Relaxed structures from a DFT study of Al in place of Hf paired with a vacancy of O at the 180° domain wall on (010) in polar orthorhombic (Pca21) HfO2

They can include metastable forms and reference structures, such as a clean host or a free molecule. Learned potentials proposed many of the starting structures, and made any amorphous part.

The defect with the wall at one place (AlHf71O143, charge +1), relaxed in r2SCAN+rVV10:
215
Lattice="5.0433 5.2312 0 -5.0433 5.2312 0 -0.0006 0.0002 45.3435" pbc="T T T"
Hf 0.103 2.536 1.211
Hf -2.425 5.33 1.208
Hf 2.618 5.33 1.208
Hf 0.103 7.768 1.211
O -0.704 0.734 2.225
O 1.816 1.891 2.228
O -0.703 5.965 2.225
O 1.816 7.122 2.228
O -0.79 3.383 2.813
O -3.31 4.473 2.813
O 1.733 4.473 2.813
O -0.79 8.615 2.813
Hf -2.514 2.772 3.877
Hf 2.529 2.772 3.877
Hf 0.007 5.084 3.874
Hf 0.007 10.315 3.874
O -1.243 1.417 4.865
O -3.764 6.436 4.865
O 1.279 6.436 4.865
O -1.243 6.648 4.865
O 1.28 3.827 5.236
O -1.241 4.026 5.236
O 3.802 4.026 5.236
O 1.28 9.058 5.236
Hf 0.014 2.456 6.223
Hf -2.508 5.394 6.224
Hf 2.535 5.394 6.224
Hf 0.014 7.687 6.223
O 1.822 1.916 7.219
O -0.699 5.932 7.219
O 4.344 5.932 7.219
O 1.822 7.147 7.219
O -0.7 3.311 7.92
O -3.221 4.535 7.92
O 1.822 4.535 7.92
O -0.7 8.543 7.92
Hf -2.514 2.778 8.902
Hf 2.529 2.778 8.902
Hf 0.007 5.066 8.902
Hf 0.007 10.298 8.902
O -1.261 1.404 9.904
O -3.782 6.438 9.905
O 1.261 6.438 9.904
O -1.262 6.635 9.904
O 1.27 3.81 10.273
O -1.251 4.031 10.273
O 3.792 4.031 10.273
O 1.27 9.042 10.273
Hf -0.014 2.461 11.249
Hf -0.014 7.692 11.249
Hf -2.536 5.377 11.252
Hf 2.507 5.377 11.252
O 1.694 1.839 12.331
O -0.826 6 12.331
O 4.217 6 12.332
O 1.695 7.071 12.33
O -0.736 3.342 12.907
O -3.255 4.498 12.912
O 1.788 4.498 12.911
O -0.736 8.574 12.907
Hf -2.45 2.699 13.912
Hf 2.594 2.699 13.911
Hf 0.065 5.129 13.916
Hf 0.066 10.361 13.916
O 1.261 3.666 15.149
O 1.26 8.897 15.149
O -1.313 1.452 15.164
O -1.258 4.149 15.156
O 3.785 4.149 15.155
O -3.837 6.362 15.182
O 1.207 6.362 15.179
O -1.312 6.683 15.164
Hf -0.092 2.686 16.345
Hf -2.619 5.118 16.349
Hf 2.424 5.119 16.346
Hf -0.093 7.917 16.345
O -1.825 3.313 17.392
O 0.7 4.48 17.395
O -1.825 8.545 17.393
O 0.699 9.712 17.397
O 0.727 1.846 18.004
O -1.791 5.953 18
O 3.254 5.954 18
O 0.73 7.072 17.998
Hf -0.052 0.125 19.017
Hf -0.049 5.353 19.017
Hf -2.573 7.674 19.017
Hf 2.473 7.665 19.014
O 1.206 3.794 20.043
O -1.317 3.992 20.035
O 3.724 4.007 20.036
O 1.203 9.022 20.038
O -3.866 6.409 20.416
O 1.18 6.41 20.407
O -1.343 6.605 20.408
O 3.697 6.609 20.423
Hf -2.596 5.026 21.348
Hf -0.071 2.749 21.373
Hf 2.448 5.044 21.377
Hf -0.073 7.976 21.359
O -1.894 3.283 22.401
O 3.143 3.281 22.367
O 0.628 4.508 22.386
O 0.644 9.725 22.406
O 0.596 1.891 23.103
O -1.918 5.889 23.077
O 3.136 5.896 23.137
O 0.613 7.137 23.081
Hf -0.135 5.368 24.033
Hf -2.591 7.616 24.026
Hf -0.08 0.124 24.052
Hf 2.424 7.649 24.072
O 1.182 3.78 25.029
O 3.702 3.939 25.001
O -1.352 3.97 25.078
O 1.168 9.012 25.145
O -3.873 6.382 25.429
O 1.13 6.388 25.381
O -1.362 6.624 25.456
O 3.656 6.532 25.58
Hf 2.351 4.949 26.222
Hf -0.057 2.698 26.452
Hf -2.613 5.045 26.456
Hf -0.069 8.004 26.468
O -1.807 3.252 27.443
O 3.2 3.458 27.431
O 0.696 4.444 27.416
O 0.69 9.712 27.608
O -1.716 5.997 28.03
O 0.955 7.003 27.977
O 0.688 1.771 28.083
Hf 0.027 5.425 29.088
Hf -2.558 7.673 29.068
Al -4.858 5.37 29.221
Hf 2.461 7.856 29.168
O 1.284 3.846 30.017
O 3.882 4.142 29.961
O -1.224 1.384 30.078
O -1.247 4.098 30.054
O 1.271 9.135 30.108
O -3.792 6.426 30.419
O 1.278 6.506 30.434
O -1.251 6.699 30.399
Hf 2.577 5.093 31.343
Hf 0.005 2.785 31.39
Hf -2.5 5.128 31.449
Hf -0.005 8.075 31.435
O -1.816 3.299 32.322
O 3.225 3.347 32.342
O 0.716 4.548 32.34
O -4.301 4.561 32.422
O 3.308 5.991 32.989
O 0.756 1.95 33.061
O -1.77 5.968 33.095
O 0.726 7.174 33.084
Hf 0.036 0.209 34.099
Hf 0.048 5.417 34.076
Hf -2.485 7.719 34.096
Hf 2.546 7.712 34.079
O 1.281 3.863 35.032
O -1.242 4.037 35.013
O 3.799 4.048 35.017
O 1.285 9.094 35.043
O -1.23 1.424 35.412
O -3.74 6.493 35.431
O 1.307 6.477 35.42
O -1.217 6.651 35.436
Hf 0.024 2.815 36.425
Hf -2.488 5.091 36.421
Hf 2.549 5.091 36.428
Hf 0.031 8.043 36.425
O -1.796 3.335 37.384
O -4.32 4.574 37.387
O 0.722 4.571 37.385
O -1.796 8.566 37.384
O 0.728 1.95 38.099
O -1.794 5.955 38.102
O 3.254 5.96 38.096
O 0.733 7.176 38.095
Hf 0.025 0.19 39.106
Hf 0.022 5.421 39.107
Hf -2.498 7.712 39.105
Hf 2.547 7.713 39.107
O 1.274 3.853 40.072
O -1.248 4.048 40.073
O 3.796 4.049 40.071
O 1.274 9.083 40.073
O -1.234 1.437 40.447
O -3.754 6.464 40.448
O 1.289 6.463 40.446
O -1.233 6.668 40.448
Hf 0.032 2.793 41.454
Hf -2.49 5.104 41.452
Hf 2.554 5.104 41.451
Hf 0.032 8.025 41.454
O -1.707 3.393 42.49
O -4.228 4.505 42.489
O 0.815 4.505 42.489
O -1.708 8.624 42.489
O 0.752 1.915 43.091
O -1.768 5.983 43.088
O 3.275 5.983 43.087
O 0.752 7.146 43.09
Hf -0.049 0.11 44.12
Hf -0.049 5.341 44.12
Hf -2.565 7.778 44.123
Hf 2.478 7.778 44.122
O -1.23 1.561 45.332
O 1.274 3.781 45.328
O -1.25 4.097 45.315
O 3.794 4.097 45.314
O -3.749 6.316 45.326
O 1.294 6.316 45.326
O -1.23 6.792 45.332
O 1.274 9.012 45.328

The defect with the wall at one place (AlHf71O143, charge +1), relaxed in r2SCAN+rVV10:
215
Lattice="5.0433 5.2312 0 -5.0433 5.2312 0 -0.0006 0.0002 45.3435" pbc="T T T"
O -1.352 1.591 0.001
O 1.243 3.799 0.02
O -1.274 4.127 0.05
O -3.88 6.334 0.015
O 1.164 6.335 0.012
O -1.353 6.823 0
O 1.243 9.029 0.02
O 3.77 4.128 0.053
Hf 0.004 2.575 1.188
Hf -2.508 5.369 1.194
Hf 2.532 5.37 1.191
Hf 0.002 7.805 1.19
O 1.731 1.943 2.25
O -0.789 6.015 2.248
O 1.732 7.177 2.248
O 4.242 6.025 2.259
O 1.706 4.543 2.849
O -0.811 3.419 2.856
O -3.336 4.54 2.853
O -0.814 8.651 2.855
Hf -2.549 2.816 3.854
Hf 2.484 2.824 3.857
Hf -0.033 5.141 3.861
Hf -0.036 10.372 3.857
O -1.286 1.479 4.914
O -3.824 6.49 4.893
O 1.229 6.493 4.894
O -1.298 6.704 4.881
O 1.26 3.876 5.255
O -1.256 4.088 5.271
O 3.788 4.098 5.271
O 1.266 9.111 5.254
Hf -0.016 2.525 6.218
Hf -2.55 5.445 6.195
Hf 2.504 5.462 6.221
Hf -0.011 7.757 6.197
O 1.784 1.953 7.235
O -0.767 6.022 7.226
O -0.774 0.807 7.338
O 1.782 7.214 7.258
O -3.211 4.577 7.95
O 1.794 4.588 7.901
O -0.691 8.619 7.927
O -0.697 3.362 7.966
Hf 2.57 2.826 8.843
Hf -2.487 2.838 8.917
Hf -0.028 5.175 8.851
Hf 0.045 10.355 8.922
O -3.771 6.512 9.912
O 1.26 6.504 9.862
O -1.242 6.754 9.934
O -1.233 1.477 10.239
O 1.296 3.919 10.187
O 3.804 4.139 10.303
O -1.22 4.154 10.275
O 1.294 9.089 10.294
Hf 0.124 2.675 11.218
Hf 2.388 5.409 11.174
Hf -2.536 5.435 11.323
Hf 0.004 7.781 11.303
O 1.746 1.921 12.283
O -0.754 6.04 12.307
O 1.793 7.102 12.261
O 1.674 4.486 12.813
O -0.78 3.227 12.892
O -0.717 8.876 12.912
O -3.308 4.526 12.956
Hf 2.577 2.837 13.934
Hf -2.526 2.706 13.969
Hf -0.049 5.038 13.957
Al 0.269 9.944 14.186
O -1.353 1.413 14.938
O -3.943 6.208 14.923
O 1.201 6.346 14.901
O -1.332 6.635 14.893
O 1.273 3.736 15.226
O -1.269 4.002 15.268
O 3.856 4.02 15.281
O 1.271 8.917 15.312
Hf -0.027 2.353 16.253
Hf -2.574 5.337 16.294
Hf 2.531 5.347 16.274
Hf -0.047 7.599 16.332
O 1.802 1.869 17.217
O -0.749 5.862 17.244
O 4.297 5.881 17.28
O 1.77 7.078 17.26
O -0.759 3.254 17.934
O 1.767 4.464 17.935
O -3.293 4.469 17.953
O -0.76 8.49 17.972
Hf -2.565 2.721 18.96
Hf 2.463 2.726 18.962
Hf -0.045 4.994 18.955
Hf -0.056 10.238 18.983
O -3.824 6.399 19.905
O 1.219 6.392 19.911
O -1.303 6.566 19.905
O 3.74 6.57 19.922
O 1.205 3.783 20.307
O 3.721 3.946 20.319
O -1.312 3.95 20.306
O 1.209 9.014 20.314
Hf -0.049 2.393 21.302
Hf -2.567 5.345 21.293
Hf 2.469 5.348 21.299
Hf -0.051 7.619 21.294
O 1.779 1.872 22.263
O -0.745 5.866 22.265
O 4.299 5.868 22.268
O 1.776 7.103 22.268
O -0.748 3.259 22.981
O -3.266 4.487 22.98
O 1.771 4.483 22.98
O -0.744 8.487 22.981
Hf -2.569 2.73 23.976
Hf 2.477 2.729 23.974
Hf -0.046 5.018 23.978
Hf -0.044 10.248 23.976
O -3.824 6.396 24.949
O -1.302 1.357 24.95
O 1.219 6.395 24.95
O -1.302 6.587 24.95
O 1.213 3.773 25.326
O -1.309 3.979 25.327
O 3.734 3.979 25.326
O 1.213 9.004 25.327
Hf -0.059 2.419 26.321
Hf -2.58 5.34 26.316
Hf 2.464 5.339 26.316
Hf -0.059 7.65 26.322
O 1.676 1.815 27.367
O -0.849 5.944 27.366
O 4.195 5.944 27.366
O 1.676 7.046 27.367
O -0.774 3.296 27.966
O -3.299 4.461 27.96
O 1.744 4.461 27.96
O -0.774 8.527 27.966
Hf -2.505 2.672 28.987
Hf 2.538 2.672 28.987
Hf 0.028 5.107 28.982
Hf 0.028 10.338 28.982
O -1.318 1.44 30.214
O 1.21 3.662 30.206
O -1.316 4.138 30.194
O 3.727 4.138 30.194
O -3.836 6.359 30.186
O 1.207 6.359 30.186
O -1.319 6.672 30.214
O 1.21 8.893 30.206
Hf -0.135 2.692 31.415
Hf -2.645 5.128 31.41
Hf 2.398 5.128 31.41
Hf -0.135 7.924 31.415
O -1.849 3.34 32.44
O 3.194 3.34 32.44
O 0.668 4.502 32.434
O 0.668 9.733 32.434
O 0.74 1.855 33.032
O -1.785 5.985 33.031
O 3.258 5.985 33.031
O 0.74 7.086 33.032
Hf -0.051 0.149 34.075
Hf -0.051 5.38 34.075
Hf -2.574 7.692 34.08
Hf 2.469 7.692 34.08
O 1.2 3.819 35.075
O -1.323 4.029 35.075
O 3.721 4.029 35.075
O 1.2 9.05 35.075
O -1.331 1.407 35.448
O -3.853 6.441 35.448
O 1.19 6.441 35.448
O -1.331 6.638 35.448
Hf -0.064 2.781 36.421
Hf -2.585 5.072 36.422
Hf 2.458 5.072 36.422
Hf -0.064 8.012 36.421
O -1.873 3.322 37.428
O 3.17 3.322 37.428
O 0.647 4.535 37.427
O 0.647 9.766 37.427
O 0.637 1.928 38.128
O -1.885 5.933 38.128
O 3.158 5.933 38.128
O 0.637 7.159 38.128
Hf -0.07 0.172 39.097
Hf -0.07 5.404 39.097
Hf -2.592 7.692 39.099
Hf 2.451 7.692 39.099
O 1.2 3.837 40.11
O -1.322 4.033 40.11
O 3.721 4.034 40.11
O 1.2 9.068 40.109
O -1.339 1.431 40.479
O -3.862 6.439 40.478
O 1.182 6.439 40.478
O -1.339 6.662 40.479
Hf -0.054 2.781 41.441
Hf -2.575 5.095 41.446
Hf 2.469 5.096 41.447
Hf -0.054 8.012 41.44
O -1.75 3.412 42.541
O -4.274 4.463 42.543
O 0.769 4.463 42.544
O -1.75 8.644 42.541
O 0.658 1.893 43.103
O -1.868 5.981 43.111
O 3.176 5.98 43.112
O 0.658 7.124 43.102
Hf 2.361 2.55 44.096
Hf -0.147 5.349 44.105
Hf 4.897 5.347 44.106
Hf 2.361 7.781 44.098

The defect with the wall at one place (AlHf71O143, charge +1), relaxed in r2SCAN+rVV10:
215
Lattice="5.0433 5.2312 0 -5.0433 5.2312 0 -0.0006 0.0002 45.3435" pbc="T T T"
O -1.268 1.549 -0.004
O 1.264 3.769 0.002
O -1.268 6.78 -0.004
O 1.264 9.001 0.002
Hf 0.071 2.525 1.206
Hf -2.456 5.318 1.203
Hf 2.587 5.318 1.203
Hf 0.071 7.756 1.206
O 1.787 1.881 2.234
O -0.733 5.951 2.231
O 4.31 5.951 2.231
O 1.787 7.112 2.234
O -0.804 3.364 2.828
O -3.324 4.469 2.827
O 1.719 4.469 2.827
O -0.804 8.595 2.828
Hf -2.538 2.761 3.874
Hf 2.505 2.761 3.874
Hf -0.017 5.073 3.871
Hf -0.017 10.304 3.871
O -1.272 1.405 4.875
O -3.794 6.427 4.875
O 1.25 6.427 4.875
O -1.272 6.636 4.875
O 1.26 3.815 5.246
O -1.261 4.016 5.246
O 3.782 4.016 5.246
O 1.26 9.047 5.246
Hf -0.012 2.446 6.22
Hf -2.533 5.383 6.221
Hf 2.51 5.383 6.221
Hf -0.011 7.678 6.22
O 1.792 1.902 7.231
O -0.728 5.925 7.229
O 4.315 5.925 7.231
O 1.793 7.135 7.229
O -0.72 3.3 7.929
O -3.241 4.527 7.93
O 1.802 4.527 7.929
O -0.72 8.531 7.93
Hf -2.535 2.768 8.9
Hf 2.508 2.768 8.9
Hf -0.015 5.056 8.898
Hf -0.013 10.288 8.899
O -1.287 1.395 9.918
O -3.809 6.427 9.919
O 1.234 6.428 9.914
O -1.288 6.626 9.915
O 1.253 3.797 10.282
O -1.267 4.025 10.283
O 3.775 4.026 10.283
O 1.254 9.029 10.283
Hf -0.036 2.454 11.25
Hf 2.482 5.368 11.249
Hf -0.037 7.683 11.247
Hf -2.558 5.366 11.252
O -0.859 5.998 12.345
O 1.657 7.051 12.347
O 1.655 1.815 12.355
O 4.172 6.005 12.357
O -0.757 3.334 12.917
O -3.274 4.479 12.918
O 1.762 4.481 12.91
O -0.756 8.57 12.911
Hf -2.464 2.682 13.911
Hf 2.576 2.7 13.908
Hf 0.049 5.12 13.912
Hf 0.054 10.352 13.906
O -1.359 1.458 15.212
O 1.255 3.662 15.162
O -1.27 4.142 15.166
O 3.775 4.158 15.159
O -3.881 6.349 15.202
O 1.171 6.349 15.187
O -1.352 6.678 15.173
O 1.251 8.886 15.16
Hf -2.644 5.104 16.331
Hf -0.115 7.905 16.337
Hf -0.109 2.688 16.356
Hf 2.41 5.123 16.36
O -1.836 3.315 17.429
O 0.684 4.479 17.405
O -1.848 8.544 17.38
O 0.7 9.691 17.432
O 0.691 1.836 18.016
O -1.822 5.955 17.983
O 0.71 7.078 17.986
O 3.224 5.948 18.06
Hf -0.065 0.106 19.024
Hf -0.124 5.344 18.999
Hf -2.574 7.64 18.994
Hf 2.438 7.666 19.044
O 1.186 3.759 20.027
O 3.703 3.963 19.995
O -1.351 3.993 20.073
O 1.171 8.989 20.141
O 1.127 6.369 20.335
O -3.875 6.368 20.394
O -1.364 6.64 20.418
O 3.649 6.55 20.552
Hf 2.348 4.96 21.212
Hf -0.053 2.693 21.433
Hf -2.615 5.051 21.439
Hf -0.073 7.992 21.452
O -1.792 3.26 22.434
O 3.211 3.466 22.422
O 0.704 4.435 22.406
O 0.701 9.703 22.6
O 0.985 6.986 22.943
O -1.692 6.009 22.999
O 0.707 1.761 23.057
Hf -2.552 7.673 24.048
Hf 0.035 5.421 24.067
Hf 2.468 7.854 24.147
Al -4.852 5.361 24.205
O 3.889 4.139 24.949
O 1.289 3.84 25.002
O -1.24 4.098 25.038
O -1.217 1.382 25.056
O 1.277 9.127 25.094
O -3.787 6.419 25.399
O 1.283 6.5 25.414
O -1.248 6.696 25.381
Hf 2.58 5.088 26.325
Hf 0.009 2.78 26.371
Hf -2.495 5.124 26.43
Hf -0.001 8.069 26.418
O -1.811 3.293 27.304
O 0.721 4.543 27.324
O -1.813 8.573 27.326
O -4.296 4.556 27.405
O 0.76 1.944 28.044
O 3.313 5.986 27.971
O -1.765 5.962 28.079
O 0.732 7.168 28.067
Hf 0.041 0.204 29.081
Hf 0.053 5.412 29.058
Hf -2.481 7.712 29.078
Hf 2.55 7.705 29.06
O 1.286 3.858 30.014
O -1.238 4.029 29.995
O 3.803 4.041 29.999
O 1.289 9.089 30.024
O -1.227 1.416 30.396
O -3.737 6.489 30.415
O 1.311 6.473 30.404
O -1.214 6.643 30.421
Hf 0.027 2.81 31.405
Hf -2.486 5.083 31.401
Hf 2.551 5.083 31.408
Hf 0.034 8.038 31.406
O -1.801 3.324 32.361
O -4.325 4.573 32.363
O 0.717 4.569 32.361
O -1.801 8.554 32.361
O 0.726 1.947 33.086
O -1.796 5.945 33.089
O 3.253 5.949 33.083
O 0.732 7.173 33.083
Hf 0.033 0.19 34.088
Hf 0.03 5.42 34.09
Hf -2.49 7.699 34.087
Hf 2.554 7.7 34.089
O 1.281 3.86 35.036
O -1.24 4.027 35.036
O 3.804 4.028 35.035
O 1.282 9.09 35.036
O -1.229 1.41 35.44
O -3.749 6.478 35.44
O 1.294 6.478 35.438
O -1.228 6.641 35.44
Hf 0.026 2.804 36.423
Hf -2.497 5.08 36.422
Hf 2.547 5.08 36.421
Hf 0.025 8.036 36.423
O -1.804 3.323 37.395
O -4.325 4.56 37.395
O 0.718 4.56 37.394
O -1.804 8.555 37.394
O 0.713 1.938 38.11
O -1.808 5.943 38.11
O 3.236 5.943 38.109
O 0.714 7.17 38.109
Hf 0.009 0.18 39.104
Hf 0.009 5.411 39.104
Hf -2.512 7.7 39.103
Hf 2.531 7.7 39.103
O 1.263 3.842 40.083
O -1.258 4.036 40.082
O 3.786 4.036 40.082
O 1.263 9.073 40.083
O -1.254 1.426 40.458
O -3.775 6.451 40.458
O 1.268 6.451 40.458
O -1.254 6.658 40.457
Hf -2.506 5.092 41.448
Hf 2.537 5.092 41.448
Hf 0.016 2.782 41.451
Hf 0.016 8.014 41.451
O -1.718 3.388 42.504
O -4.238 4.487 42.503
O 0.805 4.487 42.503
O -1.718 8.619 42.504
O 0.725 1.903 43.098
O -1.795 5.973 43.095
O 3.248 5.973 43.095
O 0.725 7.134 43.098
Hf -0.079 0.098 44.115
Hf -0.079 5.329 44.115
Hf -2.595 7.767 44.118
Hf 2.448 7.767 44.118
O -1.26 4.084 45.331
O 3.783 4.084 45.331
O -3.788 6.305 45.333
O 1.255 6.305 45.333

The defect with the wall at one place (AlHf71O143, charge +1), relaxed in r2SCAN+rVV10:
215
Lattice="5.0433 5.2312 0 -5.0433 5.2312 0 -0.0006 0.0002 45.3435" pbc="T T T"
O -1.262 1.532 -0.003
O 1.253 3.753 -0.002
O -1.262 6.763 -0.003
O 1.253 8.984 -0.002
Hf 0.073 2.508 1.214
Hf -2.454 5.302 1.212
Hf 2.59 5.302 1.212
Hf 0.073 7.739 1.214
O 1.79 1.865 2.235
O -0.729 5.934 2.232
O 4.314 5.934 2.232
O 1.79 7.096 2.234
O -0.809 3.351 2.826
O -3.33 4.449 2.826
O 1.714 4.449 2.826
O -0.809 8.582 2.826
Hf -2.54 2.744 3.881
Hf 2.504 2.744 3.881
Hf -0.019 5.055 3.878
Hf -0.019 10.286 3.878
O -1.27 1.386 4.871
O -3.791 6.41 4.871
O 1.252 6.41 4.871
O -1.27 6.617 4.871
O 1.256 3.801 5.246
O -1.265 3.995 5.246
O 3.778 3.995 5.246
O 1.256 9.032 5.246
Hf -0.01 2.425 6.224
Hf -2.532 5.368 6.225
Hf 2.511 5.368 6.225
Hf -0.01 7.657 6.224
O 1.808 1.893 7.218
O -0.713 5.897 7.218
O 4.331 5.897 7.218
O 1.808 7.125 7.218
O -0.717 3.277 7.932
O -3.237 4.512 7.933
O 1.806 4.512 7.933
O -0.716 8.508 7.933
Hf -2.544 2.756 8.906
Hf 2.5 2.755 8.905
Hf -0.023 5.032 8.905
Hf -0.022 10.263 8.905
O -1.29 1.359 9.887
O -3.811 6.425 9.889
O 1.232 6.426 9.887
O -1.29 6.59 9.888
O 1.242 3.806 10.289
O -1.278 3.977 10.29
O 3.765 3.977 10.291
O 1.243 9.039 10.292
Hf -0.028 2.415 11.237
Hf -2.549 5.366 11.241
Hf 2.492 5.366 11.237
Hf -0.028 7.646 11.239
O 1.79 1.885 12.246
O -0.725 5.892 12.243
O 4.311 5.896 12.246
O 1.794 7.119 12.244
O -0.721 3.268 12.961
O -3.232 4.512 12.966
O 1.807 4.51 12.958
O -0.715 8.498 12.962
Hf -2.538 2.744 13.918
Hf 2.499 2.747 13.923
Hf -0.023 5.018 13.92
Hf -0.026 10.259 13.919
O -1.288 1.368 14.94
O -3.825 6.411 14.93
O 1.224 6.411 14.918
O -1.299 6.582 14.926
O 1.239 3.771 15.292
O -1.269 3.982 15.334
O 3.771 3.987 15.316
O 1.246 9.017 15.303
Hf -2.574 5.348 16.24
Hf -0.04 2.424 16.293
Hf 2.48 5.364 16.258
Hf -0.019 7.65 16.26
O 1.687 1.772 17.349
O -0.864 5.953 17.326
O 1.724 7.059 17.332
O 4.2 5.93 17.364
O -3.24 4.405 17.949
O 1.733 4.411 17.867
O -0.739 3.209 18.036
O -0.72 8.492 17.96
Hf 2.562 2.716 18.919
Hf 0.017 5.065 18.854
Hf 0.116 10.286 18.874
Hf -2.538 2.708 19.041
O 1.182 6.377 19.92
O -3.907 6.401 20.052
O 1.273 3.76 20.184
O -1.338 4.31 20.193
O 3.754 4.286 20.167
O -1.405 6.893 20.321
O 1.229 8.965 20.359
O -1.492 1.617 20.59
Hf 2.28 5.276 21.272
Hf -0.074 2.845 21.404
Hf -2.731 5.36 21.468
Hf -0.229 8.082 21.533
O -1.655 3.588 22.546
O 0.759 4.503 22.459
O 1.175 1.828 22.627
O 3.287 3.785 22.555
O 1.288 6.94 22.682
O -4.276 4.55 22.762
O -1.361 6.369 22.826
Hf -2.579 2.699 24.034
Hf 0.02 5.431 24.046
Hf -2.518 7.773 23.994
Al -4.925 5.232 24.337
O -1.157 1.462 24.818
O 1.246 3.787 25.019
O -1.259 4.186 25.079
O 3.851 4.168 25.086
O 1.244 9.054 25.156
O -3.811 6.379 25.276
O 1.278 6.474 25.34
O -1.288 6.736 25.366
Hf -0.044 2.747 26.336
Hf -2.539 5.146 26.433
Hf 2.472 5.057 26.389
Hf -0.032 8.025 26.451
O -1.82 3.292 27.305
O 0.7 4.501 27.348
O 3.218 3.341 27.386
O -4.3 4.524 27.431
O 3.336 6.006 27.924
O 0.785 1.898 27.982
O -1.747 5.961 28.068
O 0.759 7.111 28.053
Hf 0.018 0.185 29.078
Hf 0.026 5.39 29.083
Hf -2.509 7.692 29.089
Hf 2.534 7.707 29.057
O 1.252 3.83 30.021
O -1.27 4.023 30.006
O 3.776 4.038 30.011
O 1.261 9.064 30.031
O -1.252 1.412 30.378
O -3.767 6.464 30.407
O 1.289 6.455 30.408
O -1.237 6.629 30.426
Hf -0.003 2.791 31.419
Hf -2.516 5.068 31.416
Hf 2.526 5.069 31.418
Hf 0.009 8.023 31.417
O -1.825 3.308 32.367
O -4.347 4.556 32.371
O 0.694 4.552 32.366
O -1.825 8.539 32.367
O 0.712 1.927 33.086
O -1.814 5.93 33.093
O 3.241 5.94 33.079
O 0.714 7.155 33.086
Hf 0.014 0.173 34.1
Hf 0.01 5.404 34.099
Hf -2.508 7.684 34.097
Hf 2.534 7.685 34.1
O 1.26 3.842 35.039
O -1.261 4.012 35.04
O 3.782 4.014 35.039
O 1.261 9.073 35.041
O -1.246 1.394 35.442
O -3.766 6.462 35.443
O 1.278 6.461 35.441
O -1.244 6.625 35.444
Hf 0.008 2.788 36.433
Hf -2.515 5.065 36.433
Hf 2.528 5.064 36.432
Hf 0.007 8.02 36.434
O -1.822 3.307 37.398
O -4.343 4.545 37.398
O 0.701 4.545 37.397
O -1.822 8.538 37.397
O 0.702 1.922 38.113
O -1.819 5.928 38.113
O 3.224 5.928 38.112
O 0.702 7.152 38.112
Hf -0.002 0.163 39.114
Hf -0.002 5.394 39.114
Hf -2.523 7.684 39.113
Hf 2.52 7.684 39.113
O 1.25 3.825 40.084
O -1.271 4.019 40.084
O 3.772 4.019 40.084
O 1.25 9.056 40.084
O -1.261 1.409 40.46
O -3.782 6.435 40.46
O 1.261 6.435 40.46
O -1.26 6.64 40.46
Hf 0.007 2.765 41.46
Hf -2.515 5.076 41.457
Hf 2.528 5.076 41.457
Hf 0.007 7.996 41.46
O -1.73 3.367 42.502
O -4.251 4.474 42.502
O 0.793 4.474 42.502
O -1.73 8.598 42.502
O 0.722 1.887 43.101
O -1.797 5.954 43.098
O 3.246 5.954 43.098
O 0.722 7.118 43.101
Hf -0.079 0.081 44.125
Hf -0.079 5.312 44.125
Hf -2.595 7.749 44.127
Hf 2.448 7.749 44.127
O -1.271 4.067 45.328
O 3.773 4.067 45.328
O -3.782 6.288 45.335
O 1.262 6.288 45.335
